Relaxed structures: Pm-3m LaPb3(100) on Fm-3m Cu(110)

3 cells of LaPb3(100) on 8 of Cu(110), with [011] along [001]; the film is strained by +2.6% and −3.3% in the plane and +0.4% along its normal. The learned potential PET-MAD placed the film on the substrate, for up to three pairs of terminations. DFT then relaxed up to 6 Å on each side of the interface, with the rest of the substrate held and the rest of the film rigid, and the same atoms of each slab alone.

The interface (80 Cu, 9 La and 27 Pb atoms), relaxed in r2SCAN+rVV10:
116
Lattice="0 7.1388 0 -10.0957 -3.5694 0 0 0 40.32" pbc="T T F"
Cu -8.83 -1.787 7.319
Cu -6.306 -1.787 7.319
Cu -8.83 1.783 7.319
Cu -6.306 1.783 7.319
Cu -3.782 1.783 7.319
Cu -1.258 1.783 7.319
Cu -3.782 5.352 7.319
Cu -1.258 5.352 7.319
Cu -10.092 -0.002 8.454
Cu -7.568 -0.002 8.454
Cu -5.044 -0.002 8.454
Cu -2.52 -0.002 8.454
Cu -10.092 3.568 8.454
Cu -7.568 3.568 8.454
Cu -5.044 3.568 8.454
Cu -2.52 3.568 8.454
Cu -8.829 -1.784 9.751
Cu -6.305 -1.785 9.751
Cu -8.829 1.785 9.751
Cu -6.305 1.785 9.751
Cu -3.781 1.785 9.751
Cu -1.257 1.785 9.751
Cu -3.781 5.354 9.751
Cu -1.257 5.354 9.751
Cu -10.094 -3.569 10.986
Cu -10.094 0 10.986
Cu -7.57 0 10.986
Cu -5.046 0 10.986
Cu -2.523 0 10.986
Cu -7.57 3.569 10.986
Cu -5.046 3.569 10.986
Cu -2.523 3.569 10.986
Cu -8.834 -1.785 12.225
Cu -6.31 -1.785 12.225
Cu -8.834 1.785 12.225
Cu -6.31 1.785 12.225
Cu -3.786 1.785 12.225
Cu -1.262 1.785 12.225
Cu -3.786 5.354 12.225
Cu -1.262 5.354 12.225
Cu -7.569 0 13.475
Cu -5.045 0 13.492
Cu -2.528 0 13.491
Cu -0.005 0 13.475
Cu -7.567 3.569 13.476
Cu -5.045 3.569 13.492
Cu -2.528 3.569 13.491
Cu -0.003 3.57 13.474
Cu -8.831 -1.785 14.724
Cu -6.299 -1.784 14.744
Cu -8.837 1.786 14.724
Cu -6.298 1.784 14.74
Cu -1.276 1.786 14.738
Cu -1.275 5.353 14.742
Cu -3.788 1.785 14.762
Cu -3.788 5.354 14.756
Cu -7.563 0.01 15.957
Cu -5.04 -0.003 16.017
Cu -2.536 -0.004 16.01
Cu -0.011 0.011 15.956
Cu -7.561 3.559 15.96
Cu -5.04 3.573 16.013
Cu -2.536 3.574 16.014
Cu -0.01 3.558 15.954
Cu -8.805 -1.784 17.223
Cu -8.864 1.785 17.224
Cu -1.294 1.785 17.248
Cu -6.32 -1.784 17.29
Cu -6.283 1.785 17.251
Cu -3.787 1.785 17.346
Cu -3.789 5.354 17.283
Cu -1.252 5.354 17.282
Cu -10.058 -3.539 18.393
Cu -10.058 -0.031 18.39
Cu -7.619 0.029 18.398
Cu -7.619 3.541 18.402
Cu -5.098 0 18.542
Cu -2.466 -0.002 18.524
Cu -5.101 3.569 18.533
Cu -2.47 3.572 18.533
Pb -7.018 1.785 20.326
Pb -0.468 1.784 20.341
Pb -3.757 5.354 20.257
La -7.127 -1.783 20.658
La -3.747 1.785 20.747
La -0.371 5.353 20.651
Pb -8.796 0.003 23.062
Pb -5.439 -0.016 23.095
Pb -2.06 -0.027 23.076
Pb -8.796 3.568 23.084
Pb -5.435 3.594 23.077
Pb -2.056 3.587 23.095
La -7.113 -1.784 25.543
Pb -7.113 1.785 25.543
La -3.747 1.785 25.543
Pb -0.382 1.785 25.543
Pb -3.747 5.354 25.543
La -0.382 5.354 25.543
Pb -8.795 0 28.015
Pb -5.43 0 28.015
Pb -2.065 0.001 28.015
Pb -8.795 3.57 28.015
Pb -5.43 3.57 28.015
Pb -2.065 3.57 28.015
La -7.121 -1.782 30.353
La -3.756 1.787 30.353
La -0.391 5.357 30.353
Pb -7.113 1.785 30.868
Pb -0.383 1.785 30.868
Pb -3.748 5.355 30.868
Pb -8.796 0.011 33.138
Pb -5.427 -0.007 33.135
Pb -2.066 0.011 33.138
Pb -8.792 3.562 33.135
Pb -5.431 3.58 33.138
Pb -2.062 3.562 33.135

The strained slab of Pm-3m LaPb3(100) alone (9 La and 27 Pb atoms), relaxed in r2SCAN+rVV10:
36
Lattice="0 7.1388 0 -10.0957 -3.5694 0 0 0 25.6" pbc="T T F"
Pb -7.117 1.782 6.42
Pb -0.387 1.785 6.424
Pb -3.751 5.353 6.425
La -7.117 -1.786 6.728
La -3.753 1.783 6.729
La -0.385 5.357 6.729
Pb -8.795 0.004 8.987
Pb -5.431 -0.002 9.004
Pb -2.065 0.005 8.989
Pb -8.798 3.572 9.005
Pb -5.432 3.57 8.988
Pb -2.068 3.572 9.002
La -7.114 -1.784 11.468
Pb -7.114 1.786 11.468
La -3.749 1.785 11.468
Pb -0.384 1.786 11.468
Pb -3.749 5.355 11.468
La -0.384 5.355 11.468
Pb -8.797 0.001 13.939
Pb -5.431 0.001 13.939
Pb -2.066 0.001 13.939
Pb -8.797 3.57 13.939
Pb -5.431 3.57 13.939
Pb -2.066 3.57 13.939
La -7.122 -1.782 16.277
La -3.757 1.788 16.277
La -0.392 5.357 16.277
Pb -7.115 1.786 16.793
Pb -0.384 1.786 16.793
Pb -3.749 5.355 16.793
Pb -8.798 0.011 19.062
Pb -5.429 -0.007 19.059
Pb -2.068 0.011 19.062
Pb -8.794 3.562 19.059
Pb -5.433 3.58 19.062
Pb -2.063 3.563 19.059

The interface (80 Cu, 9 La and 27 Pb atoms), relaxed in r2SCAN+rVV10:
116
Lattice="0 7.1388 0 -10.0957 -3.5694 0 0 0 38.4" pbc="T T F"
Cu -8.83 -1.787 6.539
Cu -6.306 -1.787 6.539
Cu -8.83 1.783 6.539
Cu -6.306 1.783 6.539
Cu -3.782 1.783 6.539
Cu -1.258 1.783 6.539
Cu -3.782 5.352 6.539
Cu -1.258 5.352 6.539
Cu -10.092 -0.002 7.674
Cu -7.568 -0.002 7.674
Cu -5.044 -0.002 7.674
Cu -2.52 -0.002 7.674
Cu -10.092 3.568 7.674
Cu -7.568 3.568 7.674
Cu -5.044 3.568 7.674
Cu -2.52 3.568 7.674
Cu -8.829 -1.784 8.972
Cu -6.305 -1.785 8.972
Cu -8.829 1.785 8.972
Cu -6.305 1.785 8.972
Cu -3.781 1.785 8.972
Cu -1.257 1.785 8.972
Cu -3.781 5.354 8.972
Cu -1.257 5.354 8.972
Cu -10.094 -3.569 10.207
Cu -10.094 0 10.207
Cu -7.57 0 10.207
Cu -5.046 0 10.207
Cu -2.523 0 10.207
Cu -7.57 3.569 10.207
Cu -5.046 3.569 10.207
Cu -2.523 3.569 10.207
Cu -8.834 -1.785 11.445
Cu -6.31 -1.785 11.445
Cu -8.834 1.785 11.445
Cu -6.31 1.785 11.445
Cu -3.786 1.785 11.445
Cu -1.262 1.785 11.445
Cu -3.786 5.354 11.445
Cu -1.262 5.354 11.445
Cu -7.567 0 12.693
Cu -5.044 0 12.713
Cu -2.529 0 12.721
Cu -0.005 0 12.689
Cu -7.567 3.569 12.689
Cu -5.044 3.569 12.721
Cu -2.529 3.57 12.713
Cu -0.005 3.57 12.693
Cu -8.834 -1.782 13.929
Cu -8.834 1.782 13.93
Cu -6.302 -1.786 13.961
Cu -6.301 1.787 13.959
Cu -3.786 1.785 13.989
Cu -1.27 1.783 13.958
Cu -3.786 5.354 13.987
Cu -1.27 5.355 13.96
Cu -7.565 0 15.175
Cu -5.045 0 15.234
Cu -0.001 -0.001 15.163
Cu -7.57 3.57 15.164
Cu -2.527 3.57 15.233
Cu -0.006 3.57 15.174
Cu -2.53 -0.001 15.255
Cu -5.041 3.57 15.256
Cu -8.832 -1.777 16.42
Cu -8.835 1.777 16.423
Cu -6.296 -1.791 16.477
Cu -6.296 1.789 16.475
Cu -3.786 1.784 16.534
Cu -1.276 1.781 16.471
Cu -3.786 5.355 16.531
Cu -1.274 5.359 16.478
Cu -10.076 -0.003 17.61
Cu -7.592 -0.001 17.612
Cu -10.061 3.573 17.591
Cu -7.607 3.569 17.594
Cu -2.493 3.568 17.748
Cu -5.08 0 17.75
Cu -2.486 0.001 17.803
Cu -5.085 3.568 17.805
Pb -7.07 -1.784 19.514
Pb -7.07 1.783 19.514
Pb -3.782 1.785 19.536
Pb -0.49 1.785 19.516
Pb -3.781 5.353 19.536
Pb -0.491 5.354 19.511
La -8.831 0.001 22.056
Pb -5.464 -0.005 22.14
La -2.098 0 22.076
Pb -8.831 3.57 22.113
La -5.468 3.568 22.076
Pb -2.104 3.575 22.139
Pb -7.151 -1.785 24.509
Pb -7.151 1.785 24.509
Pb -3.785 1.785 24.509
Pb -0.42 1.785 24.509
Pb -3.785 5.354 24.509
Pb -0.42 5.354 24.509
La -8.833 0 26.98
Pb -5.468 0 26.98
La -2.103 0 26.98
Pb -8.833 3.569 26.98
La -5.468 3.569 26.98
Pb -2.103 3.569 26.98
Pb -7.145 -1.78 29.424
Pb -7.153 1.79 29.425
Pb -3.779 1.789 29.424
Pb -0.423 1.79 29.425
Pb -3.788 5.359 29.425
Pb -0.414 5.359 29.424
La -8.836 0.005 31.701
La -2.106 0.005 31.701
La -5.471 3.575 31.701
Pb -5.47 0.003 31.925
Pb -8.836 3.572 31.925
Pb -2.105 3.572 31.925

The strained slab of Pm-3m LaPb3(100) alone (9 La and 27 Pb atoms), relaxed in r2SCAN+rVV10:
36
Lattice="0 7.1388 0 -10.0957 -3.5694 0 0 0 25.6" pbc="T T F"
Pb -7.154 -1.777 6.53
Pb -7.149 1.776 6.533
Pb -3.789 1.793 6.53
Pb -0.419 1.776 6.533
Pb -3.784 5.346 6.533
Pb -0.424 5.362 6.53
Pb -5.47 -0.002 8.801
Pb -8.835 3.567 8.801
Pb -2.104 3.567 8.801
La -8.84 0.001 9.313
La -2.109 0.001 9.313
La -5.474 3.571 9.313
Pb -7.149 -1.786 11.654
Pb -7.149 1.784 11.654
Pb -3.784 1.784 11.654
Pb -0.419 1.784 11.654
Pb -3.784 5.353 11.654
Pb -0.419 5.353 11.654
La -8.832 -0.001 14.125
Pb -5.466 -0.001 14.125
La -2.101 -0.001 14.125
Pb -8.832 3.568 14.125
La -5.466 3.568 14.125
Pb -2.101 3.568 14.125
Pb -7.143 -1.781 16.569
Pb -7.152 1.789 16.57
Pb -3.778 1.788 16.569
Pb -0.422 1.789 16.57
Pb -3.787 5.358 16.57
Pb -0.413 5.357 16.569
La -8.835 0.004 18.845
La -2.105 0.004 18.845
La -5.47 3.573 18.845
Pb -5.469 0.001 19.07
Pb -8.834 3.571 19.07
Pb -2.104 3.571 19.07
